Relaxed surfaces of Li2BaPb3 (P6/mmm)

Miller indices refer to the conventional cell with roughly a = 6.5 Å, c = 4.6 Å. A slab's termination, or an adsorbate's site, needn't be the most stable one. Unless it was free, the lattice is the bulk crystal's, which may come from another functional.

A (10-10) slab (3 Ba, 6 Li and 9 Pb atoms), relaxed in PBEsol with the first 6 atoms held:
18
Lattice="4.5732 0 0 0 6.4675 0 0 0 30.7361" pbc="T T F"
Pb 2.287 0 13.501
Ba 0 3.234 13.501
Li 0 0 15.368
Pb 2.287 1.617 16.302
Pb 2.287 4.851 16.302
Li 0 3.234 17.235
Pb 2.287 3.234 7.764
Ba 0 0 8.089
Li 0 3.234 9.762
Pb 2.287 1.644 10.572
Pb 2.287 4.823 10.572
Li 0 0 11.654
Ba 0 0 19.082
Pb 2.287 3.234 19.226
Li 0 3.234 21.291
Pb 2.287 1.538 21.85
Pb 2.287 4.93 21.85
Li 0 0 22.806

A (11-21) slab (10 Ba, 20 Li and 30 Pb atoms), relaxed in PBEsol:
60
Lattice="7.921 0 0 0 15.8421 0 0 0 29.0017" pbc="T T F"
Pb 7.695 0.239 8.089
Pb 1.149 2.676 9.118
Li 0.031 13.302 9.148
Li 2.504 15.782 9.145
Pb 5.337 6.925 9.25
Pb 5.278 14.698 9.154
Li 7.895 5.482 9.256
Li 2.557 8.045 9.295
Pb 1.029 10.517 9.294
Ba 5.202 2.76 9.364
Ba 5.206 10.652 9.481
Pb 2.71 5.384 10.368
Pb 2.608 13.12 10.453
Pb 3.945 0.035 11.78
Li 2.632 2.726 11.795
Pb 0.01 3.965 11.814
Li 5.287 5.308 11.803
Pb 4.009 7.89 11.915
Li 2.589 10.521 11.872
Pb 0.012 11.899 11.878
Li 5.251 13.263 11.865
Ba 0.042 15.826 11.93
Ba 0.018 7.91 12.03
Pb 5.324 2.634 13.106
Pb 5.267 10.557 13.225
Pb 2.649 1.33 14.448
Li 0.012 2.644 14.441
Li 5.273 15.825 14.438
Ba 2.64 5.281 14.501
Pb 6.601 5.281 14.501
Ba 2.64 13.202 14.501
Pb 6.601 13.202 14.501
Li 5.269 7.917 14.56
Pb 2.632 9.232 14.553
Li 0.007 10.579 14.564
Pb 0.014 0.004 15.777
Pb 7.877 7.927 15.895
Ba 5.263 2.652 16.972
Li 2.692 0.04 17.13
Pb 1.272 2.671 17.086
Ba 5.239 10.577 17.072
Li 0.03 13.141 17.137
Pb 5.269 14.505 17.123
Li 7.914 5.253 17.199
Pb 5.271 6.597 17.188
Li 2.648 7.835 17.207
Pb 1.336 10.526 17.221
Pb 2.672 13.284 18.549
Pb 2.571 5.178 18.633
Ba 0.075 15.751 19.52
Ba 0.079 7.802 19.638
Pb 4.252 0.044 19.707
Li 2.724 2.517 19.707
Li 5.307 5.079 19.746
Pb 7.864 3.636 19.752
Pb 0.003 11.706 19.848
Pb 4.132 7.885 19.883
Li 2.776 10.621 19.857
Li 5.25 13.102 19.853
Pb 5.506 10.323 20.913

A (30-31) slab (12 Ba, 24 Li and 36 Pb atoms), relaxed in PBEsol:
72
Lattice="6.4675 0 0 0 29.6378 0 0 0 26.1711" pbc="T T F"
Pb 3.234 28.175 8.107
Li 3.234 24.679 8.628
Li 3.234 4.651 8.746
Pb 1.534 7.119 8.709
Pb 4.934 7.119 8.709
Pb 1.705 22.052 8.743
Pb 4.762 22.052 8.743
Li 0 9.733 8.78
Li 0 19.607 8.787
Ba 0 29.576 8.982
Ba 3.234 14.779 9.132
Pb 3.234 1.795 9.43
Pb 0 16.818 9.501
Li 3.234 9.256 9.994
Li 0 24.162 10.052
Pb 1.598 11.663 10.436
Pb 4.869 11.663 10.436
Pb 1.652 26.55 10.353
Pb 4.815 26.55 10.353
Li 0 14.058 10.582
Ba 0 4.243 10.688
Ba 3.234 19.118 10.683
Li 3.234 28.877 10.864
Pb 3.234 6.463 11.233
Pb 0 21.36 11.265
Li 3.234 3.581 12.135
Ba 0 8.508 12.094
Li 0 18.421 12.077
Ba 3.234 23.441 12.119
Pb 1.634 1.117 12.195
Pb 4.834 1.117 12.195
Pb 1.596 15.927 12.196
Pb 4.871 15.927 12.196
Li 3.234 13.373 12.283
Li 0 28.202 12.27
Pb 3.234 10.553 12.93
Pb 0 25.436 13.241
Li 3.234 7.786 13.901
Li 0 22.616 13.888
Li 0 2.77 14.036
Pb 1.6 5.234 13.976
Pb 4.868 5.234 13.976
Pb 1.637 20.062 13.975
Pb 4.83 20.062 13.975
Ba 0 12.548 14.052
Li 3.234 17.568 14.094
Ba 3.234 27.481 14.077
Pb 3.234 14.629 14.906
Pb 0 29.526 14.938
Li 0 7.112 15.307
Ba 3.234 2.108 15.483
Ba 0 16.871 15.488
Li 3.234 21.931 15.589
Pb 1.636 24.326 15.736
Pb 4.832 24.326 15.736
Pb 1.582 9.438 15.818
Pb 4.886 9.438 15.818
Li 3.234 11.826 16.119
Li 0 26.732 16.177
Pb 0 4.556 16.741
Pb 3.234 19.171 16.67
Ba 0 21.21 17.039
Ba 3.234 6.413 17.189
Li 0 1.699 17.426
Pb 1.528 13.937 17.428
Pb 4.939 13.937 17.428
Li 3.234 16.381 17.384
Li 3.234 26.256 17.391
Li 0 11.31 17.543
Pb 1.7 28.87 17.462
Pb 4.767 28.87 17.462
Pb 0 7.814 18.064

A (20-21) slab (10 Ba, 20 Li and 30 Pb atoms), relaxed in PBEsol:
60
Lattice="11.202 0 0 -3.734 12.3844 0 0 0 27.7414" pbc="T T F"
Ba 7.171 12.295 8.297
Li 1.705 10.738 8.74
Li 3.505 4.371 8.859
Pb 0.856 3.305 9.036
Pb -1.165 10.101 9.005
Pb 7.343 0.603 9.142
Pb 6.238 3.493 9.103
Pb 5.211 6.719 9.069
Pb 4.557 9.735 9.104
Li 9.153 2.993 9.413
Li 7.395 8.742 9.375
Ba 1.737 7.33 10.367
Ba 3.71 1.095 10.512
Li 7.61 5.679 10.57
Li 5.494 11.787 11.199
Pb -0.914 4.776 11.393
Pb -1.881 7.901 11.369
Pb 2.799 10.966 11.449
Pb -0.042 1.718 11.533
Pb -2.844 10.924 11.493
Pb 4.87 4.846 11.583
Li 1.892 3.973 11.796
Li -0.017 10.11 11.829
Ba 7.51 2.357 12.696
Ba 5.653 8.361 12.669
Li -0.028 6.761 13.358
Li 1.836 0.546 13.555
Pb 3.726 2.832 13.872
Pb 2.8 5.911 13.871
Pb 8.402 5.911 13.871
Pb 1.875 8.99 13.87
Pb 0.933 12.103 13.871
Pb 6.534 12.103 13.871
Li 3.765 11.275 14.187
Li 5.629 5.06 14.383
Ba -1.91 9.464 15.045
Ba -0.052 3.46 15.072
Li 5.618 1.711 15.912
Li 3.709 7.848 15.946
Pb 8.445 0.897 16.248
Pb 0.731 6.976 16.158
Pb 5.643 10.104 16.209
Pb 2.802 0.856 16.293
Pb 6.515 7.046 16.348
Pb 7.482 3.92 16.372
Li 0.107 0.035 16.543
Li 9.193 6.142 17.171
Ba 1.89 10.726 17.23
Ba 3.864 4.492 17.375
Li 7.65 8.829 18.328
Li 9.408 3.08 18.366
Pb 1.044 2.086 18.637
Pb -0.637 8.329 18.638
Pb -1.742 11.218 18.599
Pb 6.766 1.721 18.737
Pb 0.39 5.102 18.673
Pb 4.745 8.516 18.705
Li 2.096 7.45 18.882
Li 3.896 1.084 19.002
Ba 5.898 11.911 19.445
